Relaxed surfaces of ZrVC2 (R-3m)

Miller indices refer to the conventional cell with roughly a = 3.1 Å, c = 15.4 Å. A slab's termination, or an adsorbate's site, needn't be the most stable one. Unless it was free, the lattice is the bulk crystal's, which may come from another functional.

A (10-14) slab (8 C, 4 V and 4 Zr atoms), relaxed in r2SCAN:
16
Lattice="3.1382 0 0 0 6.2622 0 0 0 21.8053" pbc="T T F"
C 0 3.267 7.529
Zr 1.569 1.542 7.57
C 0 6.133 7.603
V 1.569 4.719 7.8
C 1.569 4.783 9.697
V 0 0.03 9.841
C 1.569 1.44 9.811
Zr 0 3.075 9.829
C 0 0.104 11.994
V 1.569 1.514 11.964
Zr 1.569 4.732 11.976
C 0 3.024 12.108
V 0 3.088 14.006
Zr 0 0.002 14.235
C 1.569 1.674 14.202
C 1.569 4.54 14.276

A (10-14) slab with H added as an adsorbate (16 C, 1 H, 8 V and 8 Zr atoms), relaxed in r2SCAN with the first 16 atoms held:
33
Lattice="-6.2764 0 0 -3.1382 -6.2622 0 0 0 21.8053" pbc="T T F"
Zr -7.845 -4.72 6.32
Zr -4.707 -4.72 6.32
C -6.276 -2.995 6.279
C -3.138 -2.995 6.279
C -6.276 -0.129 6.353
C -3.138 -0.129 6.353
V -4.707 -1.544 6.55
V -1.569 -1.544 6.55
C -4.707 -1.48 8.447
C -1.569 -1.48 8.447
V -6.276 -6.232 8.591
V -3.138 -6.232 8.591
C -7.845 -4.822 8.561
C -4.707 -4.822 8.561
Zr -6.276 -3.187 8.579
Zr -3.138 -3.187 8.579
C -6.273 -6.166 10.734
C -3.142 -6.166 10.734
V -7.845 -4.751 10.694
V -4.707 -4.748 10.699
Zr -4.707 -1.526 10.709
Zr -1.569 -1.543 10.745
C -6.27 -3.239 10.851
C -3.145 -3.239 10.851
V -6.205 -3.207 12.729
V -3.209 -3.207 12.729
Zr -9.39 -6.227 12.952
Zr -6.3 -6.227 12.952
C -7.845 -4.594 12.977
C -4.707 -4.589 12.953
C -4.707 -1.743 13.013
C -1.569 -1.726 13.09
H -1.571 -1.672 14.207

A (10-14) slab with N added as an adsorbate (16 C, 1 N, 8 V and 8 Zr atoms), relaxed in r2SCAN with the first 16 atoms held:
33
Lattice="-6.2764 0 0 -3.1382 -6.2622 0 0 0 21.8053" pbc="T T F"
Zr -7.845 -4.72 6.32
Zr -4.707 -4.72 6.32
C -6.276 -2.995 6.279
C -3.138 -2.995 6.279
C -6.276 -0.129 6.353
C -3.138 -0.129 6.353
V -4.707 -1.544 6.55
V -1.569 -1.544 6.55
C -4.707 -1.48 8.447
C -1.569 -1.48 8.447
V -6.276 -6.232 8.591
V -3.138 -6.232 8.591
C -7.845 -4.822 8.561
C -4.707 -4.822 8.561
Zr -6.276 -3.187 8.579
Zr -3.138 -3.187 8.579
C -6.277 -6.169 10.725
C -3.136 -6.169 10.724
V -4.707 -4.757 10.702
V -7.845 -4.742 10.702
Zr -4.707 -1.52 10.708
Zr -1.568 -1.543 10.738
C -6.273 -3.242 10.837
C -3.141 -3.242 10.837
V -6.17 -3.236 12.723
V -3.243 -3.237 12.722
C -4.705 -4.553 12.888
Zr -9.383 -6.236 12.99
Zr -6.304 -6.236 12.99
C -7.844 -4.614 12.962
C -4.706 -1.745 13.001
C -1.567 -1.795 13.271
N -1.567 -0.976 14.243

A (10-14) slab with N added as an adsorbate (16 C, 1 N, 8 V and 8 Zr atoms), relaxed in r2SCAN with the first 16 atoms held:
33
Lattice="-6.2764 0 0 -3.1382 -6.2622 0 0 0 21.8053" pbc="T T F"
Zr -7.845 -4.72 6.32
Zr -4.707 -4.72 6.32
C -6.276 -2.995 6.279
C -3.138 -2.995 6.279
C -6.276 -0.129 6.353
C -3.138 -0.129 6.353
V -4.707 -1.544 6.55
V -1.569 -1.544 6.55
C -4.707 -1.48 8.447
C -1.569 -1.48 8.447
V -6.276 -6.232 8.591
V -3.138 -6.232 8.591
C -7.845 -4.822 8.561
C -4.707 -4.822 8.561
Zr -6.276 -3.187 8.579
Zr -3.138 -3.187 8.579
C -6.294 -6.142 10.741
C -3.121 -6.142 10.741
V -7.845 -4.761 10.697
Zr -4.707 -1.536 10.747
Zr -1.569 -1.481 10.692
V -4.707 -4.688 10.897
C -6.29 -3.218 10.861
C -3.125 -3.218 10.861
V -6.404 -3.11 12.757
V -3.011 -3.11 12.757
C -4.707 -4.573 12.877
C -7.845 -4.563 12.953
C -1.569 -1.754 12.988
Zr -6.253 -0.021 13.022
Zr -3.162 -0.021 13.022
C -4.707 -1.693 13.071
N -4.707 -5.013 14.095
